Relaxed structures from a DFT study of interstitial F in amorphous InGaZnO4 of low density (4.75 g/cm³)

They can include metastable forms and reference structures, such as a clean host or a free molecule. Learned potentials proposed many of the starting structures, and made any amorphous part.

A periodic cell (FGa24In24O96Zn24, charge -1), relaxed in r2SCAN:
169
Lattice="13.9776 0 0 0 13.9776 0 0 0 13.9776" pbc="T T T"
O 2.135 1.371 0.179
In 0.583 4.378 0.198
O 13.281 10.278 0.189
O 10.521 12.65 0.216
O 13.229 0.327 0.307
Zn 3.959 0.567 0.302
O 12.827 3.022 0.261
O 2.375 5.671 0.507
O 10.201 9.631 0.647
O 10.748 5.276 0.676
Ga 10.645 7.803 0.785
Ga 8.931 5.552 0.926
O 8.804 7.381 0.857
In 11.601 11.039 1.136
O 7.541 11.487 1.085
In 5.237 7.439 1.329
O 6.276 9.173 1.391
In 8.33 9.445 1.417
Zn 10.892 3.558 1.497
Ga 12.884 1.659 1.601
O 3.349 8.278 1.638
In 0.778 12.042 1.596
Ga 2.022 6.969 1.738
O 0.296 7.614 1.791
O 4.21 11.377 1.84
O 4.644 0.678 2.009
O 5.761 3.597 2.025
Ga 5.979 10.958 1.966
Zn 1.87 1.282 2.22
O 0.259 4.701 2.216
O 1.352 10.194 2.286
O 12.831 12.411 2.265
O 11.331 7.312 2.428
O 2.034 13.392 2.425
O 2.851 2.948 2.511
Ga 3.135 9.963 2.475
O 8.657 4.842 2.627
O 11.55 2.315 2.74
Ga 4.617 2.361 2.808
O 0.148 1.738 2.883
O 12.002 10.004 3.05
Zn 3.824 13.103 2.969
In 13.038 6.244 3.051
O 5.543 6.37 3.077
Zn 6.8 4.695 3.23
Ga 1.739 4.178 3.295
O 2.351 6.057 3.324
Zn 0.029 9.281 3.436
O 8.951 9.552 3.409
O 6.198 10.832 3.81
Ga 12.551 11.599 3.903
Ga 4.014 5.987 4.137
In 10.822 8.577 4.052
O 3.538 9.805 4.229
In 9.939 5 4.286
O 12.03 4.905 4.365
O 5.091 2.129 4.532
In 13.02 2.545 4.539
O 13.275 7.759 4.541
Ga 7.706 10.171 4.603
O 0.794 3.739 4.796
O 13.971 10.856 4.751
O 11.237 12.456 4.78
O 4.145 13.02 4.829
O 3.533 4.42 4.938
O 9.85 6.926 4.98
Zn 6.344 7.077 5.094
O 6.634 5.096 5.152
In 4.677 11.13 5.356
O 9.094 3.593 5.532
O 4.488 7.042 5.523
O 8.233 11.674 5.534
Zn 5.166 3.668 5.633
Zn 3.335 8.488 5.587
O 7.269 8.658 5.634
Zn 4.913 0.568 5.652
O 13.358 0.977 5.943
Zn 10.103 11.407 5.864
O 10.45 9.46 5.985
Zn 12.085 13.607 5.982
Zn 1.952 4.514 6.073
O 6.795 0.486 6.155
O 11.827 3.085 6.336
Zn 12.323 4.937 6.393
Zn 9.988 2.287 6.593
In 13.883 7.579 6.553
In 8.992 7.97 6.567
O 1.754 8.401 6.603
Zn 0.062 10.855 6.608
Ga 7.34 12.792 6.687
In 7.691 4.377 6.871
O 0.236 5.529 6.915
O 4.036 9.778 7.028
O 5.859 11.76 7.023
O 10.665 0.543 7.187
F 12.709 12.162 7.318
O 5.859 3.488 7.481
O 13.113 9.219 7.532
O 4.459 1.267 7.624
O 8.45 6.143 7.557
In 12.557 1.705 7.839
O 10.056 11.547 7.799
O 2.586 4.422 7.883
O 1.482 11.079 7.86
In 6.761 1.419 8.033
O 11.634 5.744 8.032
Ga 2.453 9.472 7.993
O 8.493 2.762 8.17
Zn 3.963 3.164 8.189
In 11.164 9.813 8.15
O 8.021 13.539 8.265
Zn 4.86 11.03 8.359
Ga 9.831 13.274 8.366
Ga 0.876 4.622 8.495
O 9.922 8.139 8.484
Ga 9.96 6.281 8.637
O 0.164 2.915 8.716
O 13.393 0.241 9.116
O 11.243 2.736 9.239
O 2.6 13.654 9.331
Ga 4.093 0.725 9.367
O 1.546 8.687 9.407
Zn 13.955 9.811 9.401
Ga 2.14 11.896 9.418
O 3.581 10.777 9.625
In 1.115 1.246 9.682
Ga 9.508 3.224 9.671
In 12.123 4.54 9.796
O 12.215 10.507 9.804
O 5.857 0.826 9.923
O 3.123 2.252 9.944
O 0.043 5.469 9.883
O 9.852 5.038 9.981
In 12.514 12.576 10.031
O 10.533 13.403 10.028
O 0.66 11.582 10.437
Zn 2.042 8.137 11.121
O 8.863 2.386 11.185
Zn 9.639 0.477 11.36
Zn 0.969 5.532 11.54
O 2.732 6.467 11.619
O 1.174 1.035 11.707
In 6.388 0.766 11.942
O 11.867 4.201 11.851
O 12.683 12.442 12.123
O 11.372 0.999 12.194
In 2.875 2.343 12.165
O 0.921 9.057 12.344
O 1.462 3.864 12.403
In 0.27 11.056 12.433
O 8.123 13.688 12.402
O 4.378 0.713 12.469
Ga 11.613 2.686 12.828
O 4.216 3.871 12.766
Ga 8.542 3.031 12.939
Ga 3.503 5.574 13.017
Zn 11.867 5.711 13.038
O 13.839 6.085 13.123
O 6.867 2.326 13.198
Ga 0.909 0.256 13.311
O 11.681 7.62 13.3
Ga 11.824 13.558 13.257
O 7.928 4.684 13.635
O 1.331 12.459 13.584
O 5.163 6.116 13.781
In 13.663 8.177 13.77
O 10.051 2.682 13.882
Zn 8.586 12.637 13.927
In 5.898 4.054 13.974

A periodic cell (FGa24In24O96Zn24, charge -1), relaxed in HSE06:
169
Lattice="13.9776 0 0 0 13.9776 0 0 0 13.9776" pbc="T T T"
O 13.234 10.234 0.142
O 2.142 1.342 0.182
O 12.816 3.041 0.246
In 0.558 4.415 0.188
O 10.528 12.629 0.217
O 13.223 0.353 0.312
Zn 3.952 0.532 0.304
O 2.354 5.697 0.48
O 10.735 5.276 0.681
O 10.185 9.627 0.662
Ga 10.638 7.802 0.78
Ga 8.925 5.554 0.92
O 8.8 7.381 0.859
In 11.608 11.015 1.121
O 7.517 11.473 1.074
In 5.221 7.435 1.317
O 6.263 9.161 1.377
In 8.309 9.442 1.391
Zn 10.841 3.542 1.507
Ga 12.886 1.7 1.592
In 0.801 12.066 1.644
Ga 2.013 6.97 1.734
O 3.35 8.274 1.683
O 0.289 7.598 1.751
O 4.203 11.368 1.849
O 4.647 0.674 2.008
O 5.776 3.576 2.001
Ga 5.966 10.941 1.966
Zn 1.88 1.289 2.222
O 0.25 4.723 2.203
O 12.838 12.376 2.245
O 1.344 10.198 2.276
O 11.333 7.337 2.427
O 2.863 2.953 2.525
Ga 3.123 9.967 2.495
O 2.042 13.403 2.473
O 8.678 4.828 2.621
O 11.565 2.325 2.747
Ga 4.629 2.357 2.801
O 0.156 1.762 2.867
O 5.545 6.34 3.035
Zn 3.84 13.108 2.99
In 13.033 6.265 3.054
O 11.976 10.006 3.059
Zn 6.81 4.684 3.212
Ga 1.724 4.178 3.272
O 2.367 6.034 3.297
O 8.897 9.567 3.384
Zn 0.024 9.297 3.45
O 6.165 10.819 3.813
Ga 12.532 11.6 3.894
In 10.738 8.605 4.006
Ga 4.028 5.979 4.107
In 9.925 5.035 4.297
O 3.485 9.864 4.262
O 11.997 4.975 4.375
O 5.105 2.139 4.524
O 13.38 7.738 4.53
In 13.061 2.505 4.551
Ga 7.676 10.18 4.604
O 13.961 10.88 4.743
O 0.797 3.746 4.784
O 11.228 12.466 4.764
O 9.781 6.964 4.942
O 4.15 13.028 4.853
O 3.557 4.441 4.955
O 6.656 5.096 5.143
Zn 6.361 7.07 5.1
In 4.665 11.147 5.379
O 4.5 7.074 5.455
O 8.216 11.68 5.525
O 9.124 3.64 5.572
Zn 5.184 3.675 5.631
Zn 3.347 8.506 5.589
O 7.274 8.666 5.641
Zn 4.907 0.592 5.664
Zn 10.087 11.41 5.844
O 13.366 0.951 5.944
O 10.445 9.462 5.958
Zn 12.065 13.601 5.994
Zn 1.966 4.518 6.062
O 6.782 0.483 6.183
O 11.872 3.067 6.316
Zn 12.324 4.931 6.389
In 13.908 7.572 6.542
Zn 10.021 2.313 6.612
In 8.993 7.993 6.565
O 1.782 8.354 6.628
Zn 0.094 10.867 6.601
Ga 7.33 12.789 6.694
In 7.693 4.391 6.882
O 0.227 5.526 6.923
O 5.865 11.738 7.029
O 4.034 9.775 7.06
O 10.681 0.55 7.207
F 12.737 12.161 7.287
O 5.873 3.498 7.483
O 8.44 6.166 7.55
O 13.127 9.206 7.514
O 4.463 1.288 7.644
In 12.585 1.692 7.837
O 10.086 11.55 7.781
O 2.582 4.417 7.882
O 1.49 11.045 7.906
In 6.763 1.423 8.042
O 11.609 5.745 8.028
Ga 2.455 9.435 7.998
In 11.188 9.819 8.131
O 8.483 2.768 8.176
Zn 3.97 3.179 8.222
O 8.035 13.535 8.256
Zn 4.897 10.99 8.392
Ga 9.841 13.267 8.369
Ga 0.866 4.576 8.476
O 9.931 8.158 8.465
Ga 9.946 6.3 8.629
O 0.225 2.843 8.666
O 13.378 0.231 9.146
O 11.246 2.773 9.191
O 2.607 13.644 9.326
Ga 4.095 0.724 9.373
O 1.578 8.695 9.436
Zn 0.009 9.84 9.384
Ga 2.175 11.875 9.46
In 1.122 1.206 9.692
Ga 9.51 3.232 9.662
O 3.646 10.825 9.699
In 12.082 4.569 9.797
O 12.234 10.526 9.773
O 5.863 0.814 9.922
O 0.029 5.389 9.875
O 3.13 2.236 9.969
O 9.829 5.053 9.967
O 10.526 13.386 10.037
In 12.506 12.577 10.068
O 0.689 11.572 10.475
O 8.893 2.397 11.181
Zn 2.082 8.156 11.154
Zn 9.629 0.467 11.368
Zn 0.977 5.5 11.521
O 2.731 6.449 11.603
O 1.184 1.024 11.714
O 11.815 4.193 11.837
In 6.376 0.756 11.94
O 12.707 12.453 12.143
O 11.35 0.992 12.226
In 2.874 2.333 12.176
O 1.47 3.853 12.432
O 0.956 9.059 12.383
O 8.101 13.685 12.406
O 4.385 0.705 12.475
In 0.284 11.049 12.46
Ga 11.589 2.688 12.832
O 4.209 3.863 12.774
Ga 8.532 3.045 12.919
Ga 3.494 5.564 13.007
Zn 11.837 5.703 13.032
O 6.856 2.348 13.144
O 13.813 6.077 13.079
Ga 0.898 0.251 13.318
O 11.668 7.614 13.297
Ga 11.829 13.556 13.277
O 7.915 4.688 13.635
O 1.307 12.457 13.626
In 13.652 8.159 13.743
O 5.148 6.114 13.777
O 10.026 2.688 13.88
Zn 8.586 12.631 13.931
In 5.892 4.054 13.961
